Relaxed crystal structures

SrMg2Ga2N4 (P4/m), relaxed in r2SCAN:
{"group": "P4/m", "cell": {"a": 8.318, "c": 3.331}, "sites": [["Sr", "1a", 0, 0, 0], ["Sr", "1d", 0.5, 0.5, 0.5], ["Ga", "4j", 0.2033, 0.354, 0], ["Mg", "4k", 0.3363, 0.1246, 0.5], ["N", "4j", 0.4198, 0.2419, 0], ["N", "4k", 0.1108, 0.2607, 0.5]]}

SrZn2Ga2N4 (P4/m), relaxed in r2SCAN:
{"group": "P4/m", "cell": {"a": 8.29, "c": 3.274}, "sites": [["Sr", "1a", 0, 0, 0], ["Sr", "1d", 0.5, 0.5, 0.5], ["Ga", "4j", 0.2001, 0.3516, 0], ["Zn", "4k", 0.3453, 0.1178, 0.5], ["N", "4j", 0.4193, 0.2417, 0], ["N", "4k", 0.1049, 0.2635, 0.5]]}

SrMg2InGaN4 (P42/m), relaxed in r2SCAN:
{"group": "P4_2/m", "cell": {"a": 8.522, "c": 6.838}, "sites": [["Sr", "2a", 0, 0, 0], ["Sr", "2f", 0.5, 0.5, 0.25], ["Ga", "4j", 0.1923, 0.3566, 0], ["In", "4j", 0.1837, 0.3643, 0.5], ["Mg", "8k", 0.3246, 0.1325, 0.2543], ["N", "4j", 0.3988, 0.2422, 0], ["N", "4j", 0.4222, 0.2412, 0.5], ["N", "8k", 0.099, 0.2552, 0.2347]]}

Sr2Mg4InGa3N8 (P2/m), relaxed in r2SCAN:
{"group": "P2/m", "cell": {"a": 8.387, "b": 6.76, "c": 8.447, "beta": 90.02}, "sites": [["Sr", "1a", 0, 0, 0], ["Sr", "1b", 0, 0.5, 0], ["Sr", "2l", 0.5, 0.2481, 0.5], ["Ga", "2m", 0.1991, 0, 0.3529], ["In", "2n", 0.184, 0.5, 0.3593], ["Ga", "2m", 0.6384, 0, 0.2009], ["Ga", "2n", 0.6422, 0.5, 0.1966], ["Mg", "4o", 0.337, 0.2471, 0.1261], ["Mg", "4o", 0.8683, 0.2415, 0.3237], ["N", "2m", 0.4165, 0, 0.2468], ["N", "2n", 0.4196, 0.5, 0.2392], ["N", "2m", 0.7552, 0, 0.4219], ["N", "2n", 0.7646, 0.5, 0.3996], ["N", "4o", 0.1017, 0.2321, 0.2471], ["N", "4o", 0.7293, 0.2463, 0.1084]]}

Sr2Mg4InGa2AlN8 (P2/m), relaxed in r2SCAN:
{"group": "P2/m", "cell": {"a": 8.339, "b": 6.755, "c": 8.411, "beta": 89.93}, "sites": [["Sr", "1a", 0, 0, 0], ["Sr", "1b", 0, 0.5, 0], ["Sr", "2l", 0.5, 0.2505, 0.5], ["Al", "2m", 0.2048, 0, 0.3513], ["In", "2n", 0.1835, 0.5, 0.3585], ["Ga", "2m", 0.639, 0, 0.2052], ["Ga", "2n", 0.6447, 0.5, 0.1964], ["Mg", "4o", 0.3378, 0.2465, 0.1257], ["Mg", "4o", 0.8704, 0.2391, 0.3268], ["N", "2m", 0.4146, 0, 0.2507], ["N", "2n", 0.4205, 0.5, 0.2377], ["N", "2m", 0.7538, 0, 0.4277], ["N", "2n", 0.7669, 0.5, 0.399], ["N", "4o", 0.1057, 0.2254, 0.2532], ["N", "4o", 0.7312, 0.245, 0.1088]]}

Sr4Mg8In3Ga3Al2N16 (Pm), relaxed in r2SCAN:
{"group": "Pm", "cell": {"a": 8.415, "b": 6.792, "c": 8.451, "beta": 90.06}, "sites": [["Sr", "1a", 0, 0, 0], ["Sr", "1b", -0.015, 0.5, 0.0046], ["Sr", "2c", 0.495, 0.2505, 0.5037], ["Al", "1a", 0.1959, 0, 0.3571], ["Al", "1a", 0.7936, 0, 0.6512], ["In", "1b", 0.1807, 0.5, 0.3627], ["In", "1b", 0.8133, 0.5, 0.6414], ["In", "1a", 0.6341, 0, 0.1917], ["Ga", "1a", 0.3588, 0, 0.7979], ["Ga", "1b", 0.6412, 0.5, 0.1959], ["Ga", "1b", 0.3517, 0.5, 0.8067], ["Mg", "2c", 0.3244, 0.2484, 0.1295], ["Mg", "2c", 0.6609, 0.2515, 0.8712], ["Mg", "2c", 0.8672, 0.2428, 0.3314], ["Mg", "2c", 0.127, 0.2399, 0.6768], ["N", "1a", 0.396, 0, 0.253], ["N", "1a", 0.5835, 0, 0.754], ["N", "1b", 0.4174, 0.5, 0.2371], ["N", "1b", 0.5741, 0.5, 0.7586], ["N", "1a", 0.755, 0, 0.4328], ["N", "1a", 0.2423, 0, 0.577], ["N", "1b", 0.7578, 0.5, 0.4014], ["N", "1b", 0.2303, 0.5, 0.6041], ["N", "2c", 0.0997, 0.2272, 0.2597], ["N", "2c", 0.8915, 0.2262, 0.7461], ["N", "2c", 0.7425, 0.2644, 0.101], ["N", "2c", 0.2667, 0.2443, 0.893]]}

Sr4Mg8In3Ga3Al2N16 (Cm), relaxed in r2SCAN:
{"group": "Cm", "cell": {"a": 12.011, "b": 6.95, "c": 11.642, "beta": 90.09}, "sites": [["Sr", "2a", -0.0009, 0, -0.0097], ["Sr", "2a", 0.5, 0, 0], ["Sr", "4b", 0.253, 0.2509, -0.0078], ["N", "2a", 0.1762, 0, 0.1361], ["N", "2a", 0.6813, 0, 0.1396], ["N", "4b", 0.4093, 0.2594, 0.1445], ["Ga", "2a", 0.3309, 0, 0.2188], ["Al", "2a", 0.8325, 0, 0.2166], ["In", "4b", 0.5866, 0.2497, 0.2203], ["N", "2a", 0.3339, 0, 0.3795], ["N", "2a", 0.8332, 0, 0.3729], ["N", "4b", 0.5836, 0.2477, 0.3961], ["Mg", "2a", 0.1673, 0, 0.4189], ["Mg", "2a", 0.6717, 0, 0.4219], ["Mg", "4b", 0.4146, 0.2549, 0.4132], ["Mg", "2a", 0.336, 0, 0.5753], ["Mg", "2a", 0.8343, 0, 0.5955], ["Mg", "4b", 0.5835, 0.2472, 0.5783], ["N", "2a", 0.1685, 0, 0.5972], ["N", "2a", 0.6672, 0, 0.6167], ["N", "4b", 0.4171, 0.2484, 0.6106], ["In", "2a", 0.1686, 0, 0.7712], ["Al", "2a", 0.664, 0, 0.7724], ["Ga", "4b", 0.4198, 0.2399, 0.7707], ["N", "2a", 0.3437, 0, 0.8467], ["N", "2a", 0.8297, 0, 0.8383], ["N", "4b", 0.5825, 0.2309, 0.8448]]}
